Relaxed surfaces of ZrGe2O6 (P-31m)

Miller indices refer to the conventional cell with roughly a = 4.9 Å, c = 4.6 Å. A slab's termination, or an adsorbate's site, needn't be the most stable one. Unless it was free, the lattice is the bulk crystal's, which may come from another functional.

A (20-23) slab (18 Ge, 54 O and 9 Zr atoms), relaxed in r2SCAN+rVV10:
81
Lattice="4.8631 0 0 2.4316 15.5878 0 0 0 26.0378" pbc="T T F"
O 5.351 9.983 7.338
O 6.499 14.81 7.529
O 4.29 6.965 7.654
O 4.066 13.125 7.661
Ge 4.586 8.621 8.086
O 3.779 1.96 8.231
O 1.401 0.287 8.339
Zr 5.118 11.683 8.4
Ge 3.133 0.364 8.465
Ge 2.998 14.245 8.523
O 1.216 5.139 8.794
O 3.164 9.336 8.806
O 6.719 12.708 9.001
O 3.732 4.685 9.285
Ge 4.751 6.273 9.307
Zr 4.883 3.09 9.382
O 5.551 8.012 9.533
O 4 11.592 10.043
O 5.848 15.414 10.11
O 3.167 6.821 10.247
O 1.819 3.275 10.343
Ge 2.277 5.164 10.312
O 3.328 14.067 10.402
Zr 2.403 8.743 10.546
O 6.339 10.707 10.596
Ge 2.449 12.404 10.739
O 4.13 2.315 11.149
O 5.593 5.799 11.113
O 4.097 9.489 11.617
O 5.761 12.913 11.615
Ge 4.855 11.226 11.665
Zr 4.877 14.851 11.687
O 1.629 1.192 11.898
Ge 2.503 2.886 11.997
O 3.132 4.662 11.951
O 3.28 11.971 12.354
O 1.492 8.277 12.483
O 6.625 15.577 12.748
Ge 4.941 1.753 12.776
O 0.933 3.426 12.891
Zr 4.863 5.347 13.019
O 3.93 7.267 13.147
Ge 4.786 8.94 13.262
O 5.532 10.704 13.29
O 3.371 2.416 13.555
O 4.015 14.31 13.684
Ge 2.36 7.807 14.041
O 1.732 6.032 14.086
O 3.234 9.501 14.14
O 0.766 1.204 14.421
Zr 2.418 11.43 14.35
O 6.396 13.368 14.423
Ge 2.44 15.055 14.373
O 4.133 4.895 14.925
O 5.596 8.379 14.889
Ge 4.845 13.877 15.298
O 5.819 15.574 15.442
Zr 2.46 1.95 15.491
O 3.967 12.214 15.636
Ge 2.586 5.529 15.725
O 3.044 7.418 15.695
O 1.696 3.872 15.791
O 6.309 10.867 15.927
O 3.294 14.688 15.994
O 4.176 2.681 16.504
Ge 4.975 4.421 16.731
Zr 4.843 7.603 16.656
O 1.131 6.009 16.753
O 5.439 13.572 17.037
O 1.699 1.358 17.232
O 3.647 5.554 17.244
Ge 4.297 12.036 17.515
Ge 1.73 10.329 17.573
Zr 7.04 14.598 17.638
O 3.462 10.406 17.699
O 5.948 8.733 17.807
Ge 5.14 2.072 17.952
O 5.436 3.728 18.384
O 3.229 13.156 18.377
O 5.659 11.471 18.509
O 4.375 0.71 18.7

A (3-1-21) slab (14 Ge, 42 O and 7 Zr atoms), relaxed in r2SCAN+rVV10 with the first 27 atoms held:
63
Lattice="6.6697 0 0 -2.1949 9.3256 0 0 0 28.0227" pbc="T T F"
O 3.351 1.172 11.857
O 6.021 1.472 12.009
Ge 1.14 4.888 12.258
O 3.034 8.253 12.388
Zr 0.929 8.491 12.508
O -1.176 8.729 12.629
Ge 2.913 2.769 12.759
O 4.702 6.185 13.007
O 0.702 6.485 13.159
O -0.195 4.141 13.36
O 2.475 4.441 13.512
Ge 4.264 7.857 13.761
O 1.683 1.897 13.891
Zr -0.422 2.135 14.011
O 4.143 2.373 14.132
Ge -0.633 5.738 14.262
O 1.156 9.154 14.511
O 6.021 0.129 14.662
O 2.929 7.111 14.863
O -1.071 7.41 15.015
Ge 2.913 1.501 15.264
O 4.806 4.867 15.394
Zr 2.702 5.104 15.514
O 0.597 5.342 15.635
Ge 2.491 8.708 15.765
O -0.195 2.798 16.014
O 2.475 3.098 16.165
O 0.105 6.72 8.39
O 0.763 3.765 8.619
O 1.5 0.394 9.065
O 4.75 4.996 9.131
Ge -0.183 5.124 9.139
O 3.628 2.393 9.364
Ge -0.341 8.055 9.438
Zr 1.738 2.324 9.585
O 5.504 0.552 9.887
O 4.791 7.627 10.317
O 0.917 8.105 10.606
Ge 4.634 1.866 10.75
O -0.161 5.181 10.937
Zr 4.275 5.509 11.02
O 2.371 5.579 11.129
Ge 4.164 9.085 11.266
O 1.575 3.099 11.489
O 4.293 3.461 11.658
O 1.532 0.809 16.365
O 4.25 1.17 16.534
Ge -0.533 4.51 16.756
O 1.26 8.016 16.894
Zr -0.644 8.086 17.003
O 3.792 8.415 17.086
Ge 1.191 2.403 17.273
O 2.714 5.49 17.417
O -1.16 5.968 17.706
O 0.321 3.718 18.135
Zr 4.088 1.946 18.438
Ge 3.971 5.541 18.585
O 2.198 1.877 18.659
Ge 3.814 8.471 18.884
O -1.12 8.599 18.892
O 4.326 3.876 18.958
O 5.062 0.505 19.404
O 3.526 6.876 19.633

A (2-1-13) slab (16 Ge, 48 O and 8 Zr atoms), relaxed in r2SCAN+rVV10:
72
Lattice="8.4232 0 0 4.2116 8.6051 0 0 0 25.3186" pbc="T T F"
O 6.967 1.384 7.5
O 1.279 1.432 7.562
O 4.031 0.648 7.7
O 8.6 6.46 8.11
Ge 2.489 0.584 8.44
Zr 8.295 2.497 8.446
Zr 5.75 0.354 8.559
O 6.984 4.193 8.691
O 9.938 3.999 8.758
O 6.188 7.536 8.813
O 4.256 3.599 8.879
O 11.003 7.226 8.938
Ge 9.891 5.785 9.192
Ge 7.149 6.014 9.151
O 2.62 1.597 9.961
O 5.951 1.807 9.976
Ge 2.89 3.518 10.03
Ge 5.635 3.712 10.029
O 8.444 1.467 10.215
O 5.672 5.578 10.226
O 2.782 5.344 10.427
O 8.473 5.706 10.404
Zr 4.123 6.909 10.807
O 4.292 3.437 11.348
O 9.982 3.309 11.423
O 7.016 3.47 11.399
O 11.14 8.317 11.441
Ge 1.437 1.448 11.476
Ge 7.011 1.602 11.538
O 8.458 8.112 11.486
O 5.675 8.185 11.463
Zr 8.548 4.712 12.251
O 2.735 1.328 12.744
O 4.212 6.033 12.749
O 6.975 6.082 12.737
Ge 7.135 8.001 12.73
O 5.688 1.447 12.774
O 8.451 1.496 12.762
O 9.928 6.201 12.767
Ge 9.74 8.133 12.781
Zr 4.115 2.817 13.26
Ge 5.652 5.927 13.973
Ge 11.226 6.081 14.035
O 11.2 7.948 14.048
O 8.416 8.022 14.025
O 5.647 4.059 14.112
O 2.681 4.22 14.088
O 5.735 7.817 14.07
O 8.371 4.091 14.163
Zr 8.54 0.62 14.703
O 4.19 1.823 15.107
O 1.458 2.185 15.084
O 6.991 1.951 15.285
O 4.219 6.062 15.295
Ge 7.028 3.817 15.482
Ge 9.773 4.011 15.481
O 6.712 5.722 15.535
O 10.043 5.932 15.55
Ge 2.771 1.743 16.319
Ge 5.513 1.515 16.359
O 1.66 0.303 16.573
O 8.406 3.93 16.632
O 10.687 8.598 16.698
O 5.679 3.335 16.82
O 2.725 3.529 16.753
Zr 6.913 7.175 16.952
Zr 4.368 5.031 17.065
Ge 10.174 6.945 17.07
O 4.063 1.069 17.401
O 8.632 6.881 17.811
O 11.384 6.096 17.949
O 5.696 6.145 18.011

A (21-31) slab (14 Ge, 42 O and 7 Zr atoms), relaxed in r2SCAN+rVV10:
63
Lattice="6.6697 0 0 2.1949 9.3256 0 0 0 25.9002" pbc="T T F"
O 6.596 4.507 7.58
O 5.291 1.971 7.787
Ge 6.741 2.839 8.207
O 1.812 2.541 8.339
O 3.402 0.023 8.425
O 0.253 0.215 8.61
Ge 5.122 0.391 8.685
Zr 7.116 5.882 8.899
O 3.692 6.905 8.964
O 7.44 7.814 9.282
O 2.001 4.911 9.578
Zr 4.029 8.874 9.594
Ge 3.734 5.39 9.843
O 6.741 3.053 10.038
O 5.574 5.499 10.036
Ge 2.053 3.029 10.091
O 3.886 3.532 10.107
O 4.985 0.759 10.488
O 2.188 1.398 10.878
O 5.497 7.97 11.113
Ge 7.348 8.317 11.147
O 2.496 8.513 11.398
Zr 5.332 2.537 11.504
O 3.684 5.933 11.573
O 7.419 6.438 11.639
Ge 5.545 6.252 11.763
O 1.87 3.671 11.944
O 5.683 4.43 12.368
O 6.802 1.601 12.617
Ge 1.973 1.943 12.708
O 3.836 2.178 12.941
Zr 2.195 5.522 12.95
O 7.224 8.865 12.959
Ge 2.417 9.1 13.192
O 2.063 0.116 13.284
O 5.377 6.613 13.532
O 2.52 7.372 13.956
Ge 5.514 4.792 14.137
O 3.641 4.605 14.261
O 7.376 5.11 14.327
Zr 5.728 8.506 14.396
O 1.894 2.53 14.503
Ge 3.711 2.727 14.753
O 5.562 3.073 14.787
O 6.677 0.32 15.022
O 3.88 0.958 15.412
O 7.173 7.512 15.794
Ge 2.337 8.015 15.809
O 5.485 5.545 15.864
O 4.318 7.99 15.862
Ge 7.325 5.654 16.058
Zr 7.031 2.169 16.306
O 2.389 6.132 16.322
O 3.62 3.229 16.618
O 7.368 4.138 16.936
Zr 3.944 5.161 17.001
Ge 3.743 1.327 17.215
O 1.942 1.502 17.29
O 5.462 1.695 17.475
O 2.578 8.502 17.561
Ge 4.318 8.204 17.694
O 5.769 9.072 18.113
O 4.463 6.536 18.321

A (21-30) slab (14 Ge, 42 O and 7 Zr atoms), relaxed in r2SCAN+rVV10 with the first 23 atoms held:
63
Lattice="4.5646 0 0 0 12.8666 0 0 0 26.6107" pbc="T T F"
Zr 0 9.19 11.246
O 1.246 4.92 11.34
O 1.246 2.217 11.714
Ge 2.282 6.433 11.776
O 3.319 10.813 11.808
Ge 2.282 3.676 12.307
O 1.246 12.163 12.275
O 3.319 7.893 12.37
O 3.319 5.19 12.743
Zr 0 0.919 12.837
O 1.246 9.515 12.932
O 1.246 6.812 13.305
O 3.319 2.541 13.399
Ge 2.282 11.029 13.368
O 1.246 3.892 13.867
Ge 2.282 8.271 13.899
O 3.319 12.488 13.961
O 3.319 9.785 14.335
Zr 0 5.514 14.429
O 1.246 1.244 14.523
O 1.246 11.407 14.897
Ge 2.282 2.757 14.96
O 3.319 7.137 14.991
O 0.775 11.693 7.511
O 1.564 8.815 7.978
Ge 1.618 10.478 8.421
O 3.258 1.681 8.486
O 1.24 6.167 8.535
Zr 4.319 0.105 8.781
O 1.031 3.167 9.05
O 3.052 11.399 9.075
Ge 2.207 7.541 9.177
Zr 0.204 4.853 9.634
O 3.519 8.687 9.632
O 1.409 0.476 9.824
Ge 2.198 2.165 9.899
O 1.001 10.703 10.125
O 3.244 6.191 10.168
O 3.283 3.357 10.726
O 1.261 7.626 10.747
Ge 2.294 11.971 10.776
O 3.591 0.403 10.956
O 3.382 4.16 15.49
O 1.279 8.457 15.499
Ge 2.264 12.844 15.496
O 3.351 1.488 15.872
Zr 0.028 10.037 15.936
O 1.214 5.773 16.147
O 3.37 11.713 16.529
O 1.332 3.145 16.558
Ge 2.257 7.253 16.662
Ge 2.512 4.534 17.06
O 3.379 8.85 17.118
O 1.386 0.285 17.154
Zr 4.418 1.84 17.543
O 3.213 6.044 17.6
O 1.13 10.632 17.611
O 3.403 3.395 18.131
Ge 2.545 12.048 18.119
O 1.361 7.875 18.237
Ge 2.177 9.387 18.35
O 3.533 0.5 18.738
O 2.926 10.693 19.286
